Relaxed structures: Fd-3m C(100) on Fm-3m KI(100)

4 cells of C(100) on 1 of KI(100), with [01-1] along [011]; the film is strained by −1.5% and −1.5% in the plane and +0.4% along its normal. The learned potential PET-MAD placed the film on the substrate, for up to three pairs of terminations. DFT then relaxed up to 6 Å on each side of the interface, with the rest of the substrate held and the rest of the film rigid, and the same atoms of each slab alone.

The interface (C64H8I6K6), relaxed in r2SCAN+rVV10:
84
Lattice="4.9589 0 0 0 4.9589 0 0 0 48" pbc="T T F"
I 0.001 0.001 6.588
K 2.482 2.482 6.622
K 0.012 0.009 10.094
I 2.476 2.48 10.11
I 0 0 13.608
K 2.479 2.479 13.608
K 0 0 17.114
I 2.479 2.479 17.114
K 2.48 2.453 20.648
I 0 4.932 20.627
K 0.001 4.904 24.111
I 2.481 2.422 24.188
C 1.246 0.615 27.177
C 3.719 0.616 27.178
C 1.242 4.197 27.181
C 3.722 4.197 27.18
C 0.003 1.079 27.866
C 2.482 1.082 27.873
C 0.002 3.729 27.872
C 2.482 3.73 27.87
C 0.003 2.402 28.676
C 2.483 2.406 28.678
C 0.005 4.886 28.927
C 2.485 4.883 28.926
C 1.243 2.406 29.625
C 3.722 2.405 29.625
C 1.245 4.885 29.763
C 3.725 4.885 29.764
C 1.242 1.18 30.593
C 3.721 1.18 30.593
C 1.242 3.631 30.593
C 3.721 3.63 30.592
C 0.002 1.166 31.483
C 2.482 1.166 31.483
C 0.002 3.646 31.483
C 2.482 3.646 31.483
C 0.003 2.406 32.376
C 2.482 2.406 32.376
C 0.003 4.885 32.376
C 2.482 4.885 32.376
C 1.242 2.406 33.269
C 3.721 2.406 33.269
C 1.242 4.885 33.269
C 3.721 4.885 33.269
C 1.243 1.166 34.162
C 3.722 1.166 34.162
C 1.243 3.646 34.162
C 3.722 3.646 34.162
C 0.002 1.166 35.055
C 2.482 1.166 35.055
C 0.002 3.646 35.055
C 2.482 3.646 35.055
C 0.003 2.406 35.948
C 2.482 2.406 35.948
C 0.003 4.885 35.948
C 2.482 4.885 35.948
C 1.242 2.405 36.836
C 3.722 2.405 36.836
C 1.242 4.885 36.836
C 3.722 4.885 36.836
C 1.243 1.166 37.728
C 3.722 1.166 37.728
C 1.243 3.645 37.728
C 3.722 3.645 37.728
C 0.003 1.164 38.614
C 2.483 1.164 38.614
C 0.003 3.643 38.614
C 2.483 3.643 38.614
C 0.004 2.401 39.516
C 2.483 2.401 39.516
C 0.004 4.881 39.516
C 2.483 4.881 39.516
C 1.244 0.074 40.353
C 3.724 0.074 40.353
C 1.244 2.553 40.353
C 3.724 2.553 40.353
H 1.238 1.083 40.592
H 3.717 1.083 40.592
H 1.238 3.563 40.592
H 3.717 3.563 40.592
H 1.25 2.179 41.38
H 3.73 2.179 41.38
H 1.25 4.659 41.38
H 3.73 4.659 41.38

The strained slab of Fd-3m C(100) alone (C64H8), relaxed in r2SCAN+rVV10:
72
Lattice="4.9589 0 0 0 4.9589 0 0 0 28" pbc="T T F"
C 1.24 0.607 6.884
C 3.72 0.606 6.885
C 1.242 4.193 6.883
C 3.723 4.192 6.884
C 0 1.075 7.574
C 2.48 1.076 7.572
C 0.003 3.725 7.573
C 2.482 3.725 7.572
C 0.002 2.401 8.382
C 2.482 2.4 8.382
C 0.001 4.879 8.632
C 2.48 4.88 8.63
C 1.241 2.402 9.329
C 3.722 2.402 9.329
C 1.241 4.882 9.468
C 3.719 4.882 9.468
C 1.242 1.177 10.298
C 3.72 1.177 10.298
C 1.241 3.628 10.297
C 3.722 3.628 10.297
C 0.002 1.161 11.188
C 2.481 1.161 11.188
C 0.002 3.64 11.188
C 2.481 3.64 11.188
C 0.002 2.4 12.081
C 2.482 2.4 12.081
C 0.002 4.88 12.081
C 2.482 4.88 12.081
C 1.241 2.4 12.973
C 3.721 2.4 12.973
C 1.241 4.88 12.973
C 3.721 4.88 12.973
C 1.242 1.161 13.866
C 3.721 1.161 13.866
C 1.242 3.64 13.866
C 3.721 3.64 13.866
C 0.002 1.161 14.759
C 2.481 1.161 14.759
C 0.002 3.64 14.759
C 2.481 3.64 14.759
C 0.002 2.4 15.652
C 2.482 2.4 15.652
C 0.002 4.88 15.652
C 2.482 4.88 15.652
C 1.242 2.4 16.541
C 3.721 2.4 16.541
C 1.242 4.879 16.541
C 3.721 4.879 16.541
C 1.242 1.16 17.432
C 3.721 1.16 17.432
C 1.242 3.639 17.432
C 3.721 3.639 17.432
C 0.003 1.158 18.318
C 2.482 1.158 18.318
C 0.003 3.637 18.318
C 2.482 3.637 18.318
C 0.003 2.396 19.22
C 2.482 2.396 19.22
C 0.003 4.875 19.22
C 2.482 4.875 19.22
C 1.244 0.068 20.058
C 3.723 0.068 20.058
C 1.244 2.547 20.058
C 3.723 2.547 20.058
H 1.237 1.077 20.296
H 3.717 1.077 20.296
H 1.237 3.557 20.296
H 3.717 3.557 20.296
H 1.25 2.174 21.084
H 3.729 2.174 21.084
H 1.25 4.653 21.084
H 3.729 4.653 21.084
